Relaxed crystal structures

Cs4ZrTiAs4 (I222), relaxed in r2SCAN:
{"group": "I222", "cell": {"a": 7.893, "b": 14.563, "c": 6.822}, "sites": [["Ti", "2a", 0, 0, 0], ["Zr", "2c", 0, 0, 0.5], ["As", "8k", 0.1701, 0.0923, 0.2374], ["Cs", "8k", 0.1437, 0.3464, 0.2494]]}

Cs4ZrTiAs4 (I-4), relaxed in r2SCAN:
{"group": "I-4", "cell": {"a": 7.663, "c": 12.331}, "sites": [["Ti", "2a", 0, 0, 0], ["Zr", "2c", 0, 0.5, 0.25], ["As", "8g", 0.0776, 0.2418, 0.1226], ["Cs", "8g", 0.5758, 0.2469, 0.1239]]}

ZrTiSn2O6 (R3), relaxed in r2SCAN:
{"group": "R3", "cell": {"a": 5.256, "c": 21.451}, "sites": [["Sn", "3a", 0, 0, 0.106], ["Sn", "3a", 0, 0, 0.9017], ["Ti", "3a", 0, 0, 0.3363], ["Zr", "3a", 0, 0, 0.6713], ["O", "9b", 0.3387, -0.0182, 0.0541], ["O", "9b", -0.3567, -0.0166, -0.0468]]}

ZrTiNbO6 (P21/c), relaxed in r2SCAN:
{"group": "P2_1/c", "cell": {"a": 10.053, "b": 14.983, "c": 5.286, "beta": 99.05}, "sites": [["Zr", "4e", 0.3933, -0.0166, 0.2139], ["Zr", "4e", 0.8844, -0.0127, 0.2132], ["Nb", "4e", 0.1154, 0.1533, 0.2905], ["Nb", "4e", 0.4009, 0.1827, 0.7101], ["Ti", "4e", 0.6424, 0.1589, 0.3357], ["Ti", "4e", 0.8992, 0.1852, 0.7176], ["O", "4e", 0.2187, 0.0625, 0.1404], ["O", "4e", 0.454, 0.0794, 0.9392], ["O", "4e", 0.7138, 0.0701, 0.1459], ["O", "4e", 0.9776, 0.0888, 0.98], ["O", "4e", -0.0173, 0.0845, 0.4757], ["O", "4e", 0.2287, 0.1054, 0.6272], ["O", "4e", 0.4902, 0.0872, 0.4593], ["O", "4e", 0.7331, 0.1103, 0.6526], ["O", "4e", 0.2934, 0.227, 0.3585], ["O", "4e", 0.5381, 0.2572, 0.5451], ["O", "4e", 0.7983, 0.2317, 0.3875], ["O", "4e", 0.0479, 0.2491, 0.538]]}

ZrTi2O6 (Pbcn), relaxed in r2SCAN:
{"group": "Pbcn", "cell": {"a": 14.235, "b": 5.332, "c": 5.001}, "sites": [["Zr", "4c", 0, 0.234, 0.25], ["Ti", "8d", 0.1688, 0.3159, 0.681], ["O", "8d", 0.0811, 0.0862, 0.5651], ["O", "8d", 0.0867, 0.4289, 0.9692], ["O", "8d", 0.2389, 0.3729, 0.3492]]}

Zr4Ti7SbO24 (P1), relaxed in r2SCAN:
{"group": "P1", "cell": {"a": 14.379, "b": 5.375, "c": 10.064, "alpha": 90.11, "beta": 89.47, "gamma": 89.86}, "sites": [["Sb", "1a", 0.1665, 0.2962, 0.338], ["Sb", "1a", 0.1699, 0.6824, 0.5967], ["Ti", "1a", 0.1713, 0.7004, 0.096], ["Ti", "1a", 0.1669, 0.3165, 0.8509], ["Ti", "1a", 0.3331, 0.1885, 0.0922], ["Ti", "1a", 0.3369, 0.1869, 0.6007], ["Ti", "1a", 0.829, 0.3196, 0.4065], ["Ti", "1a", 0.8269, 0.3198, 0.9036], ["Ti", "1a", 0.6674, 0.179, 0.1587], ["Ti", "1a", 0.6699, 0.1832, 0.6567], ["Ti", "1a", 0.8243, 0.6778, 0.157], ["Ti", "1a", 0.8317, 0.6838, 0.6553], ["Ti", "1a", 0.6678, 0.8212, 0.4098], ["Ti", "1a", 0.6681, 0.8147, 0.9067], ["Ti", "1a", 0.3384, 0.8324, 0.3491], ["Ti", "1a", 0.3329, 0.8136, 0.8485], ["Zr", "1a", -0.01, 0.234, 0.1148], ["Zr", "1a", -0.0054, 0.2229, 0.6258], ["Zr", "1a", 0.5014, 0.2717, 0.3779], ["Zr", "1a", 0.5024, 0.2646, 0.8759], ["Zr", "1a", -0.0094, 0.7774, 0.3637], ["Zr", "1a", -0.0026, 0.7719, 0.8806], ["Zr", "1a", 0.5016, 0.7292, 0.1259], ["Zr", "1a", 0.5007, 0.7278, 0.6308], ["O", "1a", 0.0551, 0.0903, 0.2757], ["O", "1a", 0.0802, 0.1005, 0.7795], ["O", "1a", 0.4245, 0.4074, 0.0343], ["O", "1a", 0.4248, 0.4141, 0.5381], ["O", "1a", 0.9154, 0.089, 0.4675], ["O", "1a", 0.9145, 0.0844, 0.9605], ["O", "1a", 0.5817, 0.4103, 0.2175], ["O", "1a", 0.5826, 0.4093, 0.7194], ["O", "1a", 0.9067, 0.9147, 0.2106], ["O", "1a", 0.92, 0.906, 0.7161], ["O", "1a", 0.5828, 0.594, 0.4693], ["O", "1a", 0.5821, 0.5872, 0.9669], ["O", "1a", 0.078, 0.919, 0.029], ["O", "1a", 0.0813, 0.9206, 0.5228], ["O", "1a", 0.4218, 0.5933, 0.2855], ["O", "1a", 0.4189, 0.5809, 0.786], ["O", "1a", 0.0861, 0.4339, 0.5016], ["O", "1a", 0.0856, 0.431, 0.9899], ["O", "1a", 0.413, 0.0804, 0.2413], ["O", "1a", 0.4171, 0.0615, 0.7427], ["O", "1a", 0.9106, 0.4368, 0.2622], ["O", "1a", 0.9113, 0.4239, 0.7602], ["O", "1a", 0.5863, 0.0693, 0.0135], ["O", "1a", 0.5934, 0.0855, 0.5103], ["O", "1a", 0.9102, 0.567, 0.0123], ["O", "1a", 0.9096, 0.5761, 0.5095], ["O", "1a", 0.5878, 0.9264, 0.2633], ["O", "1a", 0.5896, 0.9255, 0.7624], ["O", "1a", 0.0889, 0.5914, 0.2395], ["O", "1a", 0.0889, 0.5917, 0.7475], ["O", "1a", 0.4249, 0.9272, 0.4905], ["O", "1a", 0.4111, 0.9189, 0.9927], ["O", "1a", 0.2469, 0.4098, 0.1515], ["O", "1a", 0.2387, 0.389, 0.6798], ["O", "1a", 0.2787, 0.1133, 0.4471], ["O", "1a", 0.2626, 0.1342, 0.9258], ["O", "1a", 0.7592, 0.3665, 0.0718], ["O", "1a", 0.7611, 0.3728, 0.5738], ["O", "1a", 0.739, 0.1304, 0.3221], ["O", "1a", 0.739, 0.1253, 0.8231], ["O", "1a", 0.7581, 0.627, 0.3235], ["O", "1a", 0.7609, 0.6257, 0.8233], ["O", "1a", 0.7354, 0.8684, 0.0722], ["O", "1a", 0.7401, 0.8721, 0.5743], ["O", "1a", 0.2459, 0.6376, 0.4346], ["O", "1a", 0.2367, 0.6403, 0.9246], ["O", "1a", 0.2555, 0.9024, 0.1876], ["O", "1a", 0.2628, 0.8881, 0.6831]]}

Zr8Ti15GeO47 (P1), relaxed in r2SCAN:
{"group": "P1", "cell": {"a": 14.215, "b": 5.326, "c": 9.984, "alpha": 90.37, "beta": 90.18, "gamma": 89.57}, "sites": [["Ge", "1a", 0.1514, 0.2421, 0.3307], ["Ti", "1a", 0.1726, 0.6767, 0.5862], ["Ti", "1a", 0.1678, 0.6796, 0.0979], ["Ti", "1a", 0.1698, 0.3204, 0.8392], ["Ti", "1a", 0.3297, 0.1906, 0.0935], ["Ti", "1a", 0.3294, 0.1849, 0.5843], ["Ti", "1a", 0.8304, 0.3067, 0.4112], ["Ti", "1a", 0.8283, 0.3186, 0.9079], ["Ti", "1a", 0.6694, 0.1864, 0.159], ["Ti", "1a", 0.6675, 0.1833, 0.6586], ["Ti", "1a", 0.8333, 0.6903, 0.1617], ["Ti", "1a", 0.8308, 0.6819, 0.6636], ["Ti", "1a", 0.6678, 0.8124, 0.4097], ["Ti", "1a", 0.6661, 0.8176, 0.9109], ["Ti", "1a", 0.3286, 0.8147, 0.3409], ["Ti", "1a", 0.3291, 0.8194, 0.8411], ["Zr", "1a", -0.0037, 0.242, 0.1156], ["Zr", "1a", 0.0015, 0.2285, 0.6249], ["Zr", "1a", 0.4991, 0.2669, 0.3731], ["Zr", "1a", 0.4966, 0.2663, 0.8741], ["Zr", "1a", -0.0042, 0.7396, 0.3823], ["Zr", "1a", 0.0036, 0.7668, 0.8763], ["Zr", "1a", 0.4973, 0.7364, 0.1261], ["Zr", "1a", 0.4972, 0.7339, 0.6259], ["O", "1a", 0.0824, 0.0827, 0.7833], ["O", "1a", 0.4179, 0.4185, 0.0324], ["O", "1a", 0.419, 0.4144, 0.5323], ["O", "1a", 0.9189, 0.0746, 0.4678], ["O", "1a", 0.9176, 0.0833, 0.9669], ["O", "1a", 0.5821, 0.4155, 0.2181], ["O", "1a", 0.5802, 0.4126, 0.718], ["O", "1a", 0.9269, 0.9137, 0.2199], ["O", "1a", 0.9204, 0.9085, 0.7177], ["O", "1a", 0.5809, 0.587, 0.4679], ["O", "1a", 0.5808, 0.589, 0.9682], ["O", "1a", 0.0811, 0.9266, 0.0393], ["O", "1a", 0.0825, 0.9079, 0.5236], ["O", "1a", 0.4192, 0.5848, 0.2818], ["O", "1a", 0.4177, 0.5859, 0.7825], ["O", "1a", 0.0894, 0.4128, 0.4794], ["O", "1a", 0.0854, 0.439, 0.9817], ["O", "1a", 0.4148, 0.0697, 0.2318], ["O", "1a", 0.4128, 0.0694, 0.7318], ["O", "1a", 0.9152, 0.4222, 0.2682], ["O", "1a", 0.913, 0.4238, 0.7673], ["O", "1a", 0.5883, 0.0761, 0.0134], ["O", "1a", 0.5875, 0.0725, 0.5133], ["O", "1a", 0.9154, 0.5667, 0.0188], ["O", "1a", 0.9149, 0.5544, 0.5206], ["O", "1a", 0.5879, 0.9291, 0.2639], ["O", "1a", 0.5869, 0.9268, 0.7639], ["O", "1a", 0.084, 0.5849, 0.2352], ["O", "1a", 0.085, 0.5668, 0.7301], ["O", "1a", 0.4127, 0.932, 0.4827], ["O", "1a", 0.4141, 0.9339, 0.9822], ["O", "1a", 0.2364, 0.3736, 0.1759], ["O", "1a", 0.2395, 0.3756, 0.6753], ["O", "1a", 0.2593, 0.1331, 0.4198], ["O", "1a", 0.2612, 0.1317, 0.9244], ["O", "1a", 0.7624, 0.3768, 0.0771], ["O", "1a", 0.7606, 0.3709, 0.5754], ["O", "1a", 0.7402, 0.1234, 0.3243], ["O", "1a", 0.7389, 0.1259, 0.825], ["O", "1a", 0.7646, 0.6273, 0.327], ["O", "1a", 0.7614, 0.6269, 0.8271], ["O", "1a", 0.7415, 0.8749, 0.0758], ["O", "1a", 0.7397, 0.8701, 0.5755], ["O", "1a", 0.2442, 0.6331, 0.4309], ["O", "1a", 0.2372, 0.6316, 0.9246], ["O", "1a", 0.2604, 0.8779, 0.1743], ["O", "1a", 0.2597, 0.8769, 0.6745]]}

Zr6Ti12TaSbO40 (P2), relaxed in r2SCAN:
{"group": "P2", "cell": {"a": 23.989, "b": 5.363, "c": 5.024, "beta": 87.89}, "sites": [["Zr", "1a", 0, 0.234, 0], ["Zr", "1b", 0, 0.7692, 0.5], ["Zr", "2e", 0.2955, 0.2679, 0.4489], ["Zr", "2e", 0.2957, 0.7301, 0.9466], ["Ti", "2e", 0.0999, 0.3189, 0.4153], ["Ti", "2e", 0.0998, 0.6843, 0.9148], ["Ti", "2e", 0.1957, 0.1836, 0.8989], ["Ti", "2e", 0.1959, 0.8188, 0.3979], ["Ti", "2e", 0.3969, 0.1964, 0.0001], ["Ti", "2e", 0.3948, 0.8309, 0.4945], ["Sb", "1d", 0.5, 0.3138, 0.5], ["Ta", "1c", 0.5, 0.7113, 0], ["O", "2e", 0.0479, 0.09, 0.3072], ["O", "2e", 0.0478, 0.9132, 0.8073], ["O", "2e", 0.0515, 0.4287, 0.7134], ["O", "2e", 0.0515, 0.5745, 0.2134], ["O", "2e", 0.1414, 0.3735, 0.0757], ["O", "2e", 0.1413, 0.6298, 0.5758], ["O", "2e", 0.1542, 0.1295, 0.5743], ["O", "2e", 0.1544, 0.8735, 0.0727], ["O", "2e", 0.2439, 0.0746, 0.1802], ["O", "2e", 0.2446, 0.9297, 0.678], ["O", "2e", 0.248, 0.4125, 0.771], ["O", "2e", 0.2473, 0.5884, 0.2731], ["O", "2e", 0.3417, 0.4121, 0.1246], ["O", "2e", 0.3456, 0.5884, 0.6261], ["O", "2e", 0.3488, 0.0698, 0.7145], ["O", "2e", 0.3463, 0.9188, 0.2123], ["O", "2e", 0.431, 0.1269, 0.314], ["O", "2e", 0.4463, 0.9115, 0.8161], ["O", "2e", 0.4519, 0.4179, 0.863], ["O", "2e", 0.455, 0.6427, 0.3303]]}

AlZr3Ti5WO20 (P-1), relaxed in r2SCANh:
{"group": "P-1", "cell": {"a": 23.529, "b": 5.335, "c": 4.981, "alpha": 89.55, "beta": 88.93, "gamma": 90.49}, "sites": [["Zr", "2i", -0.0003, 0.2331, 0.7504], ["Zr", "2i", 0.3002, 0.2856, 0.2252], ["Zr", "2i", 0.3023, 0.7323, 0.7122], ["Ti", "2i", 0.1017, 0.3207, 0.1741], ["Ti", "2i", 0.1019, 0.687, 0.6714], ["Ti", "2i", 0.1988, 0.1869, 0.6671], ["Ti", "2i", 0.2006, 0.8243, 0.1642], ["Ti", "2i", 0.3987, 0.1672, 0.7731], ["Al", "2i", 0.3991, 0.8367, 0.287], ["W", "2i", 0.503, 0.355, 0.2188], ["O", "2i", 0.0488, 0.0897, 0.0615], ["O", "2i", 0.049, 0.9145, 0.561], ["O", "2i", 0.0524, 0.4312, 0.4663], ["O", "2i", 0.0525, 0.5742, 0.9661], ["O", "2i", 0.1438, 0.3772, 0.8369], ["O", "2i", 0.1442, 0.6323, 0.336], ["O", "2i", 0.1572, 0.1315, 0.3363], ["O", "2i", 0.1576, 0.8776, 0.8355], ["O", "2i", 0.2486, 0.0834, 0.9508], ["O", "2i", 0.2494, 0.939, 0.449], ["O", "2i", 0.2515, 0.4222, 0.5435], ["O", "2i", 0.2527, 0.5957, 0.0406], ["O", "2i", 0.3505, 0.4078, 0.895], ["O", "2i", 0.3488, 0.595, 0.3982], ["O", "2i", 0.3552, 0.0745, 0.4809], ["O", "2i", 0.3561, 0.9276, 0.9889], ["O", "2i", 0.4476, 0.1337, 0.1201], ["O", "2i", 0.443, 0.8586, 0.6082], ["O", "2i", 0.4594, 0.3676, 0.5972], ["O", "2i", 0.4506, 0.6433, 0.1047]]}

AlZr3Ti5WO20 (P-1), relaxed in r2SCAN:
{"group": "P-1", "cell": {"a": 23.593, "b": 5.351, "c": 4.993, "alpha": 89.55, "beta": 88.94, "gamma": 90.55}, "sites": [["Zr", "2i", -0.0003, 0.2334, 0.7505], ["Zr", "2i", 0.3002, 0.2862, 0.2256], ["Zr", "2i", 0.3024, 0.7332, 0.7119], ["Ti", "2i", 0.1018, 0.3207, 0.1742], ["Ti", "2i", 0.1019, 0.6877, 0.6714], ["Ti", "2i", 0.1988, 0.1877, 0.6674], ["Ti", "2i", 0.2007, 0.8245, 0.1641], ["Ti", "2i", 0.3987, 0.1678, 0.7732], ["Al", "2i", 0.3992, 0.8375, 0.2865], ["W", "2i", 0.503, 0.3545, 0.2193], ["O", "2i", 0.0488, 0.0897, 0.0612], ["O", "2i", 0.0489, 0.9149, 0.5607], ["O", "2i", 0.0523, 0.4311, 0.4665], ["O", "2i", 0.0525, 0.5746, 0.9663], ["O", "2i", 0.1439, 0.3777, 0.8374], ["O", "2i", 0.1443, 0.6327, 0.3363], ["O", "2i", 0.1572, 0.1319, 0.3369], ["O", "2i", 0.1576, 0.8781, 0.8359], ["O", "2i", 0.2487, 0.0843, 0.951], ["O", "2i", 0.2496, 0.9399, 0.4489], ["O", "2i", 0.2515, 0.4234, 0.5432], ["O", "2i", 0.2528, 0.5962, 0.0403], ["O", "2i", 0.3504, 0.408, 0.8952], ["O", "2i", 0.3489, 0.5957, 0.3984], ["O", "2i", 0.3554, 0.0752, 0.4802], ["O", "2i", 0.3562, 0.927, 0.9886], ["O", "2i", 0.4476, 0.1328, 0.1207], ["O", "2i", 0.443, 0.8584, 0.6078], ["O", "2i", 0.4593, 0.3675, 0.5968], ["O", "2i", 0.4506, 0.6432, 0.1048]]}

Zr3Ti6SbO20 (P2), relaxed in r2SCAN:
{"group": "P2", "cell": {"a": 24.012, "b": 5.356, "c": 5.026, "beta": 87.97}, "sites": [["Zr", "1a", 0, 0.234, 0], ["Zr", "1b", 0, 0.7688, 0.5], ["Zr", "2e", 0.2954, 0.2676, 0.4506], ["Zr", "2e", 0.2954, 0.73, 0.9488], ["Ti", "2e", 0.0998, 0.3187, 0.4155], ["Ti", "2e", 0.0997, 0.6842, 0.915], ["Ti", "2e", 0.1956, 0.1835, 0.8996], ["Ti", "2e", 0.1958, 0.8186, 0.3988], ["Ti", "2e", 0.3967, 0.1951, 0.0064], ["Ti", "2e", 0.3943, 0.831, 0.4995], ["Sb", "1d", 0.5, 0.3101, 0.5], ["Sb", "1c", 0.5, 0.7009, 0], ["O", "2e", 0.0479, 0.0894, 0.3075], ["O", "2e", 0.0478, 0.9135, 0.8075], ["O", "2e", 0.0514, 0.4288, 0.713], ["O", "2e", 0.0514, 0.574, 0.2129], ["O", "2e", 0.1413, 0.3733, 0.0761], ["O", "2e", 0.1412, 0.6297, 0.5762], ["O", "2e", 0.1541, 0.1295, 0.5748], ["O", "2e", 0.1543, 0.8734, 0.0732], ["O", "2e", 0.2439, 0.074, 0.1808], ["O", "2e", 0.2445, 0.9297, 0.6787], ["O", "2e", 0.2478, 0.4127, 0.7722], ["O", "2e", 0.247, 0.5876, 0.2747], ["O", "2e", 0.341, 0.4125, 0.1251], ["O", "2e", 0.3453, 0.5876, 0.6272], ["O", "2e", 0.3485, 0.0675, 0.7209], ["O", "2e", 0.346, 0.9189, 0.2173], ["O", "2e", 0.429, 0.1339, 0.3238], ["O", "2e", 0.446, 0.9193, 0.8252], ["O", "2e", 0.4513, 0.4234, 0.8606], ["O", "2e", 0.4549, 0.6478, 0.3335]]}

Zr3Ti6SbO20 (P1), relaxed in r2SCAN:
{"group": "P1", "cell": {"a": 23.863, "b": 5.411, "c": 5.045, "alpha": 89.94, "beta": 87.91, "gamma": 89.85}, "sites": [["Zr", "1a", 0, 0.234, 0], ["Zr", "1a", 0.0001, 0.7786, 0.5032], ["Sb", "1a", 0.2944, 0.3246, 0.4581], ["Zr", "1a", 0.7041, 0.2798, 0.5453], ["Zr", "1a", 0.295, 0.7525, 0.9582], ["Zr", "1a", 0.7043, 0.7335, 0.0488], ["Ti", "1a", 0.0983, 0.3284, 0.4171], ["Ti", "1a", 0.8984, 0.3258, 0.5761], ["Ti", "1a", 0.0991, 0.6846, 0.9203], ["Ti", "1a", 0.8988, 0.6867, 0.0774], ["Ti", "1a", 0.1956, 0.1853, 0.9057], ["Ti", "1a", 0.8028, 0.1862, 0.0927], ["Ti", "1a", 0.1938, 0.8375, 0.4098], ["Ti", "1a", 0.8025, 0.8265, 0.5943], ["Ti", "1a", 0.3964, 0.1891, 0.0197], ["Ti", "1a", 0.602, 0.194, 1.0081], ["Ti", "1a", 0.3961, 0.8363, 0.5093], ["Ti", "1a", 0.6022, 0.8295, 0.5157], ["Zr", "1a", 0.4989, 0.3006, 0.5199], ["Sb", "1a", 0.4999, 0.6936, 0.0161], ["O", "1a", 0.0453, 0.0956, 0.3128], ["O", "1a", 0.9497, 0.1032, 0.6921], ["O", "1a", 0.0456, 0.9185, 0.8117], ["O", "1a", 0.9499, 0.9079, 0.1921], ["O", "1a", 0.0477, 0.4368, 0.7121], ["O", "1a", 0.943, 0.4192, 0.2649], ["O", "1a", 0.0477, 0.5757, 0.2135], ["O", "1a", 0.9432, 0.5912, 0.7658], ["O", "1a", 0.1378, 0.3766, 0.0785], ["O", "1a", 0.8544, 0.3776, 0.9137], ["O", "1a", 0.1383, 0.6361, 0.577], ["O", "1a", 0.8546, 0.6356, 0.4144], ["O", "1a", 0.1531, 0.1395, 0.5717], ["O", "1a", 0.8423, 0.1348, 0.4205], ["O", "1a", 0.149, 0.8783, 0.085], ["O", "1a", 0.8422, 0.878, 0.9217], ["O", "1a", 0.2419, 0.0604, 0.1719], ["O", "1a", 0.7517, 0.0764, 0.8182], ["O", "1a", 0.2392, 0.9228, 0.6995], ["O", "1a", 0.7514, 0.939, 0.3196], ["O", "1a", 0.2445, 0.4311, 0.8058], ["O", "1a", 0.7495, 0.4187, 0.2208], ["O", "1a", 0.2481, 0.6048, 0.2892], ["O", "1a", 0.7496, 0.5951, 0.7198], ["O", "1a", 0.3462, 0.4279, 0.1104], ["O", "1a", 0.6549, 0.4068, 0.8749], ["O", "1a", 0.344, 0.6044, 0.6295], ["O", "1a", 0.6533, 0.608, 0.3741], ["O", "1a", 0.3533, 0.0526, 0.7498], ["O", "1a", 0.6456, 0.0943, 0.3087], ["O", "1a", 0.3538, 0.916, 0.2167], ["O", "1a", 0.6465, 0.914, 0.8129], ["O", "1a", 0.437, 0.1324, 0.3409], ["O", "1a", 0.5615, 0.1267, 0.6971], ["O", "1a", 0.4529, 0.9278, 0.8279], ["O", "1a", 0.5514, 0.9155, 0.2018], ["O", "1a", 0.4539, 0.4192, 0.8564], ["O", "1a", 0.546, 0.4111, 0.1737], ["O", "1a", 0.4555, 0.6348, 0.3477], ["O", "1a", 0.5467, 0.6306, 0.6886]]}

AlZr3Ti5WO20 (P1), relaxed in r2SCAN:
{"group": "P1", "cell": {"a": 23.605, "b": 5.38, "c": 4.985, "alpha": 90.43, "beta": 88.23, "gamma": 89.84}, "sites": [["Zr", "1a", 0, 0.233, 0.75], ["Zr", "1a", -0.0007, 0.7725, 0.2508], ["Zr", "1a", 0.3002, 0.2775, 0.1936], ["Zr", "1a", 0.6972, 0.7321, 0.8063], ["Zr", "1a", 0.3013, 0.7286, 0.7234], ["Zr", "1a", 0.6981, 0.2758, 0.3006], ["Ti", "1a", 0.1035, 0.3201, 0.1749], ["Ti", "1a", 0.8995, 0.6865, 0.8305], ["Ti", "1a", 0.1039, 0.685, 0.6795], ["Ti", "1a", 0.8997, 0.3225, 0.3293], ["Ti", "1a", 0.203, 0.1856, 0.6585], ["Ti", "1a", 0.8014, 0.8222, 0.344], ["Ti", "1a", 0.2004, 0.8226, 0.1675], ["Ti", "1a", 0.8021, 0.1871, 0.8435], ["W", "1a", 0.4113, 0.1608, 0.7379], ["W", "1a", 0.4165, 0.8632, 0.3003], ["Ti", "1a", 0.5969, 0.8283, 0.2512], ["Ti", "1a", 0.598, 0.1767, 0.7445], ["Al", "1a", 0.5104, 0.3633, 0.2642], ["Al", "1a", 0.5123, 0.649, 0.7802], ["O", "1a", 0.0526, 0.0987, 0.0587], ["O", "1a", 0.9549, 0.9181, 0.9384], ["O", "1a", 0.0525, 0.9041, 0.5591], ["O", "1a", 0.9549, 0.0888, 0.4384], ["O", "1a", 0.06, 0.4137, 0.4907], ["O", "1a", 0.9533, 0.5695, 0.5434], ["O", "1a", 0.0596, 0.5877, 0.9906], ["O", "1a", 0.9533, 0.4379, 0.0432], ["O", "1a", 0.1504, 0.3743, 0.8417], ["O", "1a", 0.8607, 0.6307, 0.171], ["O", "1a", 0.1495, 0.6291, 0.3433], ["O", "1a", 0.8607, 0.3779, 0.6704], ["O", "1a", 0.1632, 0.1306, 0.3316], ["O", "1a", 0.848, 0.8775, 0.6652], ["O", "1a", 0.1624, 0.8763, 0.8351], ["O", "1a", 0.8482, 0.1307, 0.1644], ["O", "1a", 0.2559, 0.0592, 0.9302], ["O", "1a", 0.7578, 0.9185, 0.0429], ["O", "1a", 0.2549, 0.9333, 0.4354], ["O", "1a", 0.7583, 0.0949, 0.5417], ["O", "1a", 0.2575, 0.4188, 0.5384], ["O", "1a", 0.7503, 0.604, 0.4785], ["O", "1a", 0.2556, 0.5842, 0.0422], ["O", "1a", 0.7508, 0.4086, 0.978], ["O", "1a", 0.3544, 0.4002, 0.8934], ["O", "1a", 0.6532, 0.5906, 0.1313], ["O", "1a", 0.3589, 0.6464, 0.4034], ["O", "1a", 0.6532, 0.4144, 0.6307], ["O", "1a", 0.359, 0.1322, 0.4487], ["O", "1a", 0.6511, 0.9387, 0.5226], ["O", "1a", 0.3654, 0.9112, 0.9482], ["O", "1a", 0.6516, 0.0685, 0.0223], ["O", "1a", 0.4515, 0.1376, 0.114], ["O", "1a", 0.5602, 0.8766, 0.9186], ["O", "1a", 0.4591, 0.8569, 0.628], ["O", "1a", 0.5576, 0.1298, 0.4159], ["O", "1a", 0.4629, 0.3764, 0.6047], ["O", "1a", 0.5493, 0.6168, 0.4428], ["O", "1a", 0.4649, 0.6306, 0.1148], ["O", "1a", 0.5477, 0.383, 0.9365]]}
